Relaxed structures: P63/mmc Sc2O2S(0001) on 4H SiC(0001)A

3 cells of Sc2O2S(0001) on 4 of SiC(0001)A, with [01-10] along [11-20]; the film is strained by +0.6% and +0.6% in the plane and −0.4% along its normal. The learned potential PET-MAD placed the film on the substrate, for up to three pairs of terminations. DFT then relaxed up to 6 Å on each side of the interface, with the rest of the substrate held and the rest of the film rigid, and the same atoms of each slab alone.

The strained slab of P63/mmc Sc2O2S(0001) alone (18 O, 9 S and 18 Sc atoms), relaxed in r2SCAN+rVV10:
45
Lattice="6.1479 0 0 -3.074 5.3243 0 0 0 30.24" pbc="T T F"
O -0.513 0.897 6.548
O 2.561 2.672 6.548
O -0.513 4.447 6.548
Sc 1.536 0.898 7.115
Sc -1.538 2.673 7.115
Sc 1.536 4.448 7.115
S 3.585 0.894 8.894
S 0.511 2.669 8.894
S -2.563 4.444 8.894
Sc 1.537 0.896 10.678
Sc -1.537 2.67 10.678
Sc 1.537 4.445 10.678
O -0.513 0.895 11.19
O 2.561 2.67 11.19
O -0.513 4.444 11.19
O 1.536 0.895 12.812
O -1.538 2.67 12.812
O 1.536 4.445 12.812
Sc -0.513 0.895 13.33
Sc 2.561 2.67 13.33
Sc -0.513 4.444 13.33
S 3.586 0.893 15.12
S 0.512 2.668 15.12
S -2.562 4.443 15.12
Sc -0.513 0.894 16.91
Sc 2.561 2.669 16.91
Sc -0.513 4.444 16.91
O 1.536 0.894 17.428
O -1.538 2.669 17.428
O 1.536 4.444 17.428
O 5.63 0.893 19.052
O 2.556 2.668 19.052
O -0.518 4.443 19.052
Sc 1.533 0.893 19.562
Sc 4.607 2.667 19.562
Sc 1.533 4.442 19.562
S 3.582 0.892 21.346
S 0.508 2.667 21.346
S 3.582 4.442 21.346
Sc 1.532 0.894 23.124
Sc 4.607 2.668 23.124
Sc 1.533 4.443 23.124
O -0.516 0.896 23.692
O 2.558 2.671 23.692
O -0.516 4.445 23.692
